Relaxed structures from a DFT study of these cases:
- the reaction Zr(hfac)2* + F* + Hhfac(g) → Zr(hfac)3* + HF(g) at a top Zr atom (originally bonded to already come out onto the surface, 6.4 Å from its site, and has 6 F) on fluorinated monoclinic ZrO2(-111), with 18.0 F per nm²
- the reaction Zr(hfac)3* + F* → Zr vacancy + ZrF(hfac)3(g) at a top Zr atom (originally bonded to already come out onto the surface, 6.4 Å from its site, and has 6 F) on fluorinated monoclinic ZrO2(-111), with 18.0 F per nm²
- the reaction Zr* + 4 F* → Zr vacancy + ZrF4(g) at a top Zr atom (originally bonded to already come out onto the surface, 6.4 Å from its site, and has 6 F) on fluorinated monoclinic ZrO2(-111), with 18.0 F per nm²
- the reaction Zr* + 4 F* + 3 Hhfac(g) → Zr vacancy + ZrF(hfac)3(g) + 3 HF(g) at a top Zr atom (originally bonded to already come out onto the surface, 6.4 Å from its site, and has 6 F) on fluorinated monoclinic ZrO2(-111), with 18.0 F per nm²
- a top Zr atom (originally bonded to already come out onto the surface, 6.4 Å from its site, and has 6 F) carrying 2 hfac (the surface has 2 F fewer) on fluorinated monoclinic ZrO2(-111), with 18.0 F per nm²
- a top Zr atom (originally bonded to already come out onto the surface, 6.4 Å from its site, and has 6 F) carrying 3 hfac (the surface has 3 F fewer) on fluorinated monoclinic ZrO2(-111), with 18.0 F per nm²

They can include metastable forms and reference structures, such as a clean host or a free molecule. Learned potentials proposed many of the starting structures, and made any amorphous part.

A slab (C15F63H3O54Zr36), relaxed in r2SCAN+rVV10 with the first 48 atoms held:
171
Lattice="11.9703 0 0 -4.9808 11.1149 0 0 0 30" pbc="T T F"
F 9.416 1.998 6.005
F 3.769 5.708 6.004
F -1.879 9.416 6
F 6.556 1.361 6.582
F 0.907 5.067 6.582
F 7.224 8.771 6.582
F 2.499 2.951 6.812
F 8.819 6.657 6.812
F 3.168 10.36 6.813
F -0.054 2.424 6.918
F 6.268 6.127 6.92
F 0.618 9.832 6.919
F 1.662 0.015 7.116
F 7.983 3.722 7.116
F 2.332 7.427 7.116
F 10.669 0.321 7.457
F 5.018 4.027 7.457
F -0.633 7.733 7.457
Zr 9.733 2.516 7.792
Zr 4.082 6.221 7.793
Zr -1.568 9.925 7.79
O 4.276 0.652 7.855
O -1.375 4.358 7.854
O 4.945 8.062 7.856
Zr 6.382 0.217 8.083
Zr 0.73 3.923 8.081
Zr 7.05 7.628 8.082
Zr 3.832 2.529 8.253
Zr -1.818 6.235 8.253
Zr 4.502 9.94 8.254
F 8.421 0.907 8.529
F 2.77 4.612 8.528
F -2.88 8.319 8.529
Zr 0.496 0.382 8.725
Zr 6.815 4.087 8.724
Zr 1.165 7.793 8.724
F 1.828 2.098 8.913
F 8.149 5.802 8.914
F 2.499 9.507 8.915
O 5.924 2.207 8.965
O 0.273 5.912 8.964
O 6.593 9.617 8.966
O -0.662 2.122 9.224
O 5.658 5.827 9.225
O 0.008 9.533 9.225
O 8.57 3.279 9.473
O 2.92 6.984 9.473
O -2.73 10.69 9.473
O 3.848 2.947 10.213
O -1.818 6.647 10.21
O 4.525 10.364 10.201
O 1.005 3.949 10.542
O 6.679 0.253 10.555
O 7.33 7.635 10.575
O 0.222 0.302 10.83
O 6.553 3.996 10.824
O 0.884 7.692 10.834
Zr 5.555 2.02 11.142
Zr -0.131 5.748 11.165
Zr 6.22 9.44 11.18
O 4.249 0.467 11.285
Zr -0.262 2.359 11.284
O -1.407 4.151 11.332
O 4.908 7.862 11.298
Zr 0.382 9.778 11.338
Zr 6.03 6.069 11.356
Zr 8.618 3.553 11.488
Zr 2.964 7.245 11.505
O 9.743 1.755 11.551
O 4.057 5.425 11.571
O -1.573 9.147 11.571
Zr -2.696 10.974 11.554
Zr 8.481 0.148 11.77
Zr 2.79 3.825 11.802
Zr -2.853 7.578 11.813
O 2.437 9.275 12.038
O 1.756 1.905 12.077
O 8.071 5.576 12.105
O 7.357 2.018 12.403
O 1.665 5.673 12.388
O -3.97 9.406 12.374
O 4.558 2.941 12.709
O -1.176 6.583 12.719
O 5.165 10.31 12.711
F -0.145 2.801 13.352
O 5.994 6.375 13.431
O 0.435 10.147 13.391
O 2.694 0.056 13.656
F 8.845 3.771 13.68
O 3.258 7.396 13.654
O 3.041 11.074 13.822
O -3.277 7.44 13.919
O 2.465 3.745 13.952
F 0.762 7.579 14.143
Zr 2.135 9.23 14.138
Zr 7.686 5.549 14.207
Zr 1.416 1.733 14.306
O 0.171 0.137 14.356
F 9.819 1.711 14.365
Zr 2.086 5.743 14.501
Zr 7.597 1.955 14.586
O 6.594 3.823 14.649
F 6.221 8.81 14.603
O 5.714 1.403 14.749
Zr 4.611 3.35 14.713
F 0.112 5.272 14.727
Zr -3.577 9.491 14.67
Zr -1.268 7.007 14.798
Zr 5.169 10.888 14.796
O -1.495 8.998 14.881
O 4.071 5.306 15.123
Zr -0.677 10.895 15.076
Zr 4.865 7.179 15.2
F 3.3 1.808 15.324
F 3.913 9.213 15.341
F 9.364 5.575 15.489
F 6.688 6.283 15.84
F 1.068 9.808 15.795
F 2.527 7.183 15.929
F 0.745 2.424 15.953
F -2.682 10.869 16.04
F 8.407 0.704 16.05
F 8.129 8.548 16.311
F 8.734 3.217 16.379
F -0.486 7.03 16.552
F 5.808 10.614 16.578
F 1.676 4.799 16.749
F 4.738 3.154 16.805
F 4.702 0.483 17.022
F 4.906 7.514 17.072
F 10.275 2.22 17.563
O 6.842 2.168 17.746
C 9.093 2.789 17.656
C 1.625 4.963 18.145
C 7.983 1.886 18.203
F 9.187 3.893 18.386
F 1.39 6.232 18.389
Zr 4.814 1.925 18.57
F 0.614 4.225 18.555
O 3.074 3.211 18.703
C 2.975 4.472 18.665
F 7.185 6.177 18.693
F 0.284 0.617 18.755
F -3.711 9.798 18.824
O 3.132 0.632 18.942
H 3.707 6.463 18.935
C 3.941 5.412 18.97
C 8.292 0.896 19.122
O 5.675 3.826 19.269
C 5.239 5.002 19.29
H 9.32 0.661 19.351
O 6.017 0.336 19.458
C -3.961 10.902 19.512
C 7.248 0.111 19.604
F 2.261 8.876 19.586
C 6.291 6.055 19.678
C 2.32 0.509 19.896
F 5.748 7.25 19.917
C 2.583 9.925 20.356
F -4.694 10.577 20.591
O 4.566 2.034 20.731
F 3.878 9.83 20.672
F 6.938 5.66 20.783
C 2.496 0.975 21.195
C 3.651 1.676 21.519
F 1.868 9.851 21.482
H 1.761 0.759 21.953
C 3.903 2.107 22.969
F 3.934 3.445 23.043
F 5.082 1.638 23.39
F 2.955 1.667 23.804

A slab (C15F63H3O54Zr36), relaxed in r2SCAN+rVV10 with the first 48 atoms held:
171
Lattice="11.9703 0 0 -4.9808 11.1149 0 0 0 30" pbc="T T F"
F 9.416 1.998 6.005
F 3.769 5.708 6.004
F -1.879 9.416 6
F 6.556 1.361 6.582
F 0.907 5.067 6.582
F 7.224 8.771 6.582
F 2.499 2.951 6.812
F 8.819 6.657 6.812
F 3.168 10.36 6.813
F -0.054 2.424 6.918
F 6.268 6.127 6.92
F 0.618 9.832 6.919
F 1.662 0.015 7.116
F 7.983 3.722 7.116
F 2.332 7.427 7.116
F 10.669 0.321 7.457
F 5.018 4.027 7.457
F -0.633 7.733 7.457
Zr 9.733 2.516 7.792
Zr 4.082 6.221 7.793
Zr -1.568 9.925 7.79
O 4.276 0.652 7.855
O -1.375 4.358 7.854
O 4.945 8.062 7.856
Zr 6.382 0.217 8.083
Zr 0.73 3.923 8.081
Zr 7.05 7.628 8.082
Zr 3.832 2.529 8.253
Zr -1.818 6.235 8.253
Zr 4.502 9.94 8.254
F 8.421 0.907 8.529
F 2.77 4.612 8.528
F -2.88 8.319 8.529
Zr 0.496 0.382 8.725
Zr 6.815 4.087 8.724
Zr 1.165 7.793 8.724
F 1.828 2.098 8.913
F 8.149 5.802 8.914
F 2.499 9.507 8.915
O 5.924 2.207 8.965
O 0.273 5.912 8.964
O 6.593 9.617 8.966
O -0.662 2.122 9.224
O 5.658 5.827 9.225
O 0.008 9.533 9.225
O 8.57 3.279 9.473
O 2.92 6.984 9.473
O -2.73 10.69 9.473
O 3.856 2.971 10.198
O -1.814 6.656 10.213
O 4.534 10.396 10.193
O 6.684 0.249 10.528
O 1 3.951 10.531
O 7.341 7.63 10.575
O 0.218 0.297 10.832
O 6.551 4.001 10.826
O 0.898 7.708 10.839
Zr 5.569 2.007 11.111
O 4.251 0.468 11.24
Zr -0.138 5.754 11.165
Zr 6.237 9.431 11.155
Zr -0.26 2.352 11.299
O -1.406 4.147 11.321
O 4.911 7.862 11.255
Zr 0.382 9.785 11.347
Zr 6.041 6.069 11.374
Zr 8.614 3.555 11.492
Zr 2.978 7.264 11.5
O 9.753 1.75 11.629
O 4.068 5.431 11.623
O -1.56 9.151 11.598
Zr -2.69 10.988 11.567
Zr 8.467 0.155 11.764
Zr 2.763 3.823 11.76
Zr -2.839 7.575 11.824
O 2.465 9.311 12.036
O 1.75 1.917 12.058
O 8.098 5.568 12.111
O 7.34 2.001 12.368
O 1.666 5.687 12.362
O -3.962 9.399 12.366
O 4.496 2.874 12.666
O -1.146 6.583 12.734
O 5.129 10.255 12.68
F -0.161 2.775 13.368
O 6.069 6.484 13.422
O 0.493 10.214 13.385
O 2.722 0.093 13.642
F 8.885 3.736 13.672
O 3.257 7.432 13.667
O 8.101 0.045 13.916
O 2.449 3.727 13.924
O -3.236 7.446 13.926
Zr 2.157 9.289 14.131
O 0.147 0.153 14.196
Zr 7.725 5.542 14.222
F 0.78 7.63 14.18
Zr 1.433 1.718 14.347
O 6.502 3.881 14.314
Zr 2.116 5.749 14.444
Zr 7.601 2.063 14.611
Zr 4.582 3.331 14.583
F 6.247 8.832 14.614
Zr -3.568 9.511 14.639
F 9.801 1.733 14.725
Zr 5.221 10.874 14.691
F 0.179 5.325 14.843
Zr -1.244 7.059 14.832
O 5.705 1.508 14.879
O -1.502 9.054 14.91
O 4.116 5.296 15.002
Zr 4.893 7.171 15.173
Zr -0.664 10.936 15.166
F 3.929 9.217 15.348
F 3.325 1.861 15.411
F 9.422 5.562 15.462
F 6.695 6.216 15.849
F 1.156 9.851 15.785
F -2.93 11.029 15.933
F 0.733 2.442 15.955
F 2.503 6.983 15.99
F 8.09 3.325 16.22
F -3.817 8.566 16.291
F 8.073 0.966 16.393
F 5.796 10.669 16.508
F -0.609 7.082 16.639
F 4.908 7.496 17.037
F 4.421 0.047 17.05
F 3.989 3.733 17.073
F 0.664 4.643 17.434
O 6.098 2.54 17.904
Zr 8.267 2.28 18.126
O 10.117 3.424 18.078
F 1.587 8.436 18.197
F 3.013 2.177 18.251
C 3.867 3.177 18.337
C -1.441 4.516 18.559
C 0.091 4.638 18.644
F 0.367 0.344 18.712
O 7.269 0.345 18.705
O 9.842 1.041 18.698
O 7.727 4.351 18.677
C 5.263 2.75 18.819
F 6.819 9.36 18.773
C 2.737 10.33 19.005
C 5.057 10.931 18.975
F 3.353 4.133 19.101
C 8.364 5.337 19.134
C -2.23 5.524 19.097
C 4.084 9.966 19.121
F 6.402 6.657 19.175
C 6.526 10.571 19.241
F 0.561 3.579 19.317
F 0.474 5.744 19.286
C 1.681 9.238 19.264
H 4.358 8.948 19.354
H -1.784 6.416 19.504
F 0.488 9.764 19.514
C 7.476 6.329 19.89
O 7.794 2.343 20.208
C 5.44 2.678 20.199
F 8.125 7.437 20.245
F 2.036 8.478 20.316
F 6.728 10.558 20.578
C 6.68 2.471 20.789
H 4.588 2.847 20.838
F 7.047 5.722 21.02
C 6.785 2.376 22.316
F 7.114 1.119 22.651
F 7.736 3.193 22.77
F 5.637 2.683 22.926

A slab (C15F63H3O54Zr36), relaxed in r2SCAN+rVV10 with the first 48 atoms held:
171
Lattice="11.9703 0 0 -4.9808 11.1149 0 0 0 30" pbc="T T F"
F 9.416 1.998 6.005
F 3.769 5.708 6.004
F -1.879 9.416 6
F 6.556 1.361 6.582
F 0.907 5.067 6.582
F 7.224 8.771 6.582
F 2.499 2.951 6.812
F 8.819 6.657 6.812
F 3.168 10.36 6.813
F -0.054 2.424 6.918
F 6.268 6.127 6.92
F 0.618 9.832 6.919
F 1.662 0.015 7.116
F 7.983 3.722 7.116
F 2.332 7.427 7.116
F 10.669 0.321 7.457
F 5.018 4.027 7.457
F -0.633 7.733 7.457
Zr 9.733 2.516 7.792
Zr 4.082 6.221 7.793
Zr -1.568 9.925 7.79
O 4.276 0.652 7.855
O -1.375 4.358 7.854
O 4.945 8.062 7.856
Zr 6.382 0.217 8.083
Zr 0.73 3.923 8.081
Zr 7.05 7.628 8.082
Zr 3.832 2.529 8.253
Zr -1.818 6.235 8.253
Zr 4.502 9.94 8.254
F 8.421 0.907 8.529
F 2.77 4.612 8.528
F -2.88 8.319 8.529
Zr 0.496 0.382 8.725
Zr 6.815 4.087 8.724
Zr 1.165 7.793 8.724
F 1.828 2.098 8.913
F 8.149 5.802 8.914
F 2.499 9.507 8.915
O 5.924 2.207 8.965
O 0.273 5.912 8.964
O 6.593 9.617 8.966
O -0.662 2.122 9.224
O 5.658 5.827 9.225
O 0.008 9.533 9.225
O 8.57 3.279 9.473
O 2.92 6.984 9.473
O -2.73 10.69 9.473
O 3.829 2.954 10.209
O -1.822 6.638 10.198
O 4.533 10.387 10.214
O 6.661 0.25 10.534
O 0.974 3.879 10.505
O 7.361 7.646 10.558
O 0.238 0.302 10.831
O 6.558 4 10.819
O 0.875 7.721 10.827
Zr 5.523 2.028 11.122
Zr -0.072 5.718 11.123
O 4.943 7.871 11.243
Zr 6.23 9.424 11.16
O 4.233 0.466 11.307
Zr -0.281 2.345 11.285
Zr 0.39 9.773 11.341
O -1.392 4.135 11.398
Zr 6.038 6.069 11.353
Zr 8.62 3.55 11.478
Zr 2.957 7.232 11.543
O 9.713 1.74 11.568
O 4.113 5.43 11.581
O -1.59 9.152 11.579
Zr -2.691 10.958 11.554
Zr 8.445 0.13 11.767
Zr 2.786 3.896 11.825
Zr -2.863 7.577 11.785
O 2.445 9.324 12.017
O 8.083 5.561 12.123
O 1.727 1.902 12.159
O 1.707 5.664 12.156
O 7.337 1.991 12.337
O -3.989 9.414 12.412
O 4.539 2.953 12.686
O -1.19 6.589 12.652
O 5.221 10.365 12.743
F -0.346 2.41 13.416
O 6.012 6.394 13.439
O 0.465 10.127 13.389
O 3.477 7.614 13.559
O 2.686 0.025 13.711
F 8.871 3.673 13.699
O -3.234 7.418 13.91
O 3.106 11.099 13.943
O 2.454 3.692 13.958
F 0.804 7.574 13.956
Zr 2.185 9.127 14.134
Zr 7.699 5.55 14.221
Zr 1.453 1.737 14.264
F 0.106 5.062 14.256
Zr 7.545 1.989 14.478
O 6.555 3.83 14.462
O 5.663 1.362 14.634
Zr -1.122 6.898 14.618
O 0.232 0.109 14.689
Zr 4.586 3.292 14.69
F 6.222 8.836 14.739
Zr -3.48 9.416 14.721
Zr 5.23 10.789 14.747
O -1.401 8.856 14.908
F 9.632 1.631 14.988
Zr 4.747 7.041 15.128
Zr -0.599 10.828 15.081
O 3.979 5.174 15.251
F 3.267 1.788 15.433
F 9.475 5.538 15.427
F 3.894 9.237 15.43
Zr 1.795 5.134 15.48
F 0.897 3.017 15.759
F 6.671 6.205 15.835
F 2.507 7.098 15.768
F 1.077 9.661 15.793
F -2.457 10.686 16.129
F 0.119 6.378 16.22
F 8.144 8.505 16.362
F 7.488 2.113 16.524
F 5.154 3.045 16.72
O 5.209 10.914 16.871
F 4.902 0.423 17.003
F 4.85 7.482 16.996
F 2.102 4.671 17.283
O 2.308 10.963 17.841
F -4.394 10.756 17.905
C 5.243 10.354 18.005
Zr 6.122 1.718 18.139
F 1.408 2.209 18.498
C 2.828 10.05 18.52
C 4.188 9.823 18.729
C 6.63 10.234 18.671
F 6.84 6.234 18.813
F 2.098 7.821 18.827
O 4.083 2.027 18.852
O 8.163 2.039 18.949
F 6.931 8.963 18.942
O 6.228 3.629 19.044
F 0.603 9.374 19.031
F 10.725 2.454 19.145
C 3.467 3.035 19.272
C 1.877 9.074 19.252
C 5.365 4.497 19.392
C 4.007 4.301 19.521
H 4.456 9.142 19.527
C 1.986 2.754 19.566
H 3.365 5.108 19.835
C 5.999 5.84 19.761
F 6.615 10.906 19.84
F 1.312 3.854 19.912
F 5.081 6.795 19.958
O 6.011 0.925 20.105
C 8.607 2.059 20.117
C 10.01 2.675 20.245
F 9.88 4.002 20.407
F 1.901 1.881 20.582
F 2.101 9.098 20.58
F 6.693 5.696 20.906
C 6.683 1.079 21.172
C 7.944 1.633 21.274
F 10.679 2.193 21.299
H 8.432 1.7 22.233
F 0.332 10.593 22.253
C 5.931 0.641 22.434
F 5.001 1.571 22.716
F 6.742 0.534 23.492

A slab (C15F63H3O54Zr36), relaxed in r2SCAN+rVV10 with the first 48 atoms held:
171
Lattice="11.9703 0 0 -4.9808 11.1149 0 0 0 30" pbc="T T F"
F 9.416 1.998 6.005
F 3.769 5.708 6.004
F -1.879 9.416 6
F 6.556 1.361 6.582
F 0.907 5.067 6.582
F 7.224 8.771 6.582
F 2.499 2.951 6.812
F 8.819 6.657 6.812
F 3.168 10.36 6.813
F -0.054 2.424 6.918
F 6.268 6.127 6.92
F 0.618 9.832 6.919
F 1.662 0.015 7.116
F 7.983 3.722 7.116
F 2.332 7.427 7.116
F 10.669 0.321 7.457
F 5.018 4.027 7.457
F -0.633 7.733 7.457
Zr 9.733 2.516 7.792
Zr 4.082 6.221 7.793
Zr -1.568 9.925 7.79
O 4.276 0.652 7.855
O -1.375 4.358 7.854
O 4.945 8.062 7.856
Zr 6.382 0.217 8.083
Zr 0.73 3.923 8.081
Zr 7.05 7.628 8.082
Zr 3.832 2.529 8.253
Zr -1.818 6.235 8.253
Zr 4.502 9.94 8.254
F 8.421 0.907 8.529
F 2.77 4.612 8.528
F -2.88 8.319 8.529
Zr 0.496 0.382 8.725
Zr 6.815 4.087 8.724
Zr 1.165 7.793 8.724
F 1.828 2.098 8.913
F 8.149 5.802 8.914
F 2.499 9.507 8.915
O 5.924 2.207 8.965
O 0.273 5.912 8.964
O 6.593 9.617 8.966
O -0.662 2.122 9.224
O 5.658 5.827 9.225
O 0.008 9.533 9.225
O 8.57 3.279 9.473
O 2.92 6.984 9.473
O -2.73 10.69 9.473
O 3.829 2.954 10.209
O -1.822 6.638 10.199
O 4.533 10.387 10.214
O 6.661 0.25 10.534
O 0.975 3.878 10.505
O 7.361 7.646 10.558
O 0.238 0.302 10.831
O 6.558 4 10.819
O 0.875 7.721 10.827
Zr 5.523 2.028 11.121
Zr -0.072 5.718 11.123
O 4.943 7.871 11.243
Zr 6.231 9.424 11.16
O 4.233 0.466 11.307
Zr -0.28 2.344 11.285
Zr 0.39 9.773 11.342
O -1.391 4.135 11.397
Zr 6.038 6.069 11.353
Zr 8.621 3.551 11.477
Zr 2.957 7.232 11.542
O 9.714 1.74 11.568
O 4.113 5.43 11.581
O -1.589 9.152 11.579
Zr -2.691 10.958 11.554
Zr 8.445 0.13 11.767
Zr 2.786 3.896 11.825
Zr -2.863 7.577 11.786
O 2.445 9.324 12.016
O 8.084 5.562 12.122
O 1.727 1.902 12.159
O 1.707 5.664 12.156
O 7.337 1.991 12.336
O -3.989 9.414 12.412
O 4.539 2.952 12.685
O -1.19 6.589 12.652
O 5.221 10.366 12.743
F -0.345 2.411 13.416
O 6.012 6.394 13.439
O 0.465 10.127 13.39
O 3.478 7.615 13.558
O 2.687 0.025 13.712
F 8.872 3.673 13.698
O -3.234 7.418 13.911
O 3.106 11.099 13.942
O 2.455 3.692 13.958
F 0.804 7.574 13.955
Zr 2.185 9.127 14.134
Zr 7.7 5.55 14.221
Zr 1.454 1.737 14.264
F 0.108 5.062 14.256
Zr 7.546 1.989 14.475
O 6.556 3.83 14.46
O 5.664 1.362 14.634
Zr -1.121 6.898 14.618
O 0.232 0.109 14.689
Zr 4.587 3.292 14.69
F 6.221 8.836 14.737
Zr -3.48 9.417 14.722
Zr 5.231 10.788 14.746
O -1.401 8.856 14.909
F 9.633 1.63 14.986
Zr 4.748 7.041 15.128
Zr -0.598 10.828 15.082
O 3.98 5.173 15.251
F 3.268 1.788 15.434
F 9.476 5.537 15.426
F 3.894 9.237 15.431
Zr 1.796 5.133 15.481
F 0.898 3.017 15.759
F 6.672 6.205 15.835
F 2.508 7.097 15.767
F 1.077 9.66 15.793
F -2.455 10.686 16.131
F 0.12 6.377 16.221
F 8.14 8.51 16.364
F 7.492 2.12 16.519
F 5.157 3.044 16.721
O 5.213 10.914 16.871
F 4.905 0.426 17.003
F 4.851 7.483 16.996
F 2.104 4.672 17.284
O 2.315 10.967 17.829
F -4.392 10.765 17.912
C 5.245 10.359 18.008
Zr 6.133 1.719 18.136
F 1.426 2.213 18.502
C 2.83 10.054 18.514
C 4.189 9.829 18.731
C 6.631 10.244 18.678
F 6.852 6.24 18.802
F 2.077 7.831 18.785
O 4.1 2.027 18.861
O 8.183 2.045 18.931
O 6.245 3.634 19.036
F 6.934 8.976 18.955
F 0.6 9.395 19.027
F 10.739 2.476 19.12
C 1.873 9.077 19.236
C 3.484 3.035 19.279
C 5.381 4.501 19.388
C 4.024 4.303 19.521
H 4.454 9.151 19.532
C 2.003 2.755 19.573
H 3.383 5.11 19.836
C 6.015 5.845 19.752
F 6.611 10.922 19.844
F 1.329 3.856 19.92
F 5.095 6.799 19.951
O 6.044 0.938 20.108
C 8.62 2.113 20.099
C 10.026 2.725 20.214
F 9.903 4.055 20.346
F 1.916 1.88 20.586
F 2.103 9.073 20.562
F 6.712 5.704 20.895
C 6.698 1.153 21.176
C 7.946 1.736 21.269
F 10.691 2.263 21.279
H 8.423 1.851 22.229
F 0.483 10.616 22.337
C 5.94 0.739 22.442
F 4.9 1.575 22.608
F 6.706 0.81 23.536
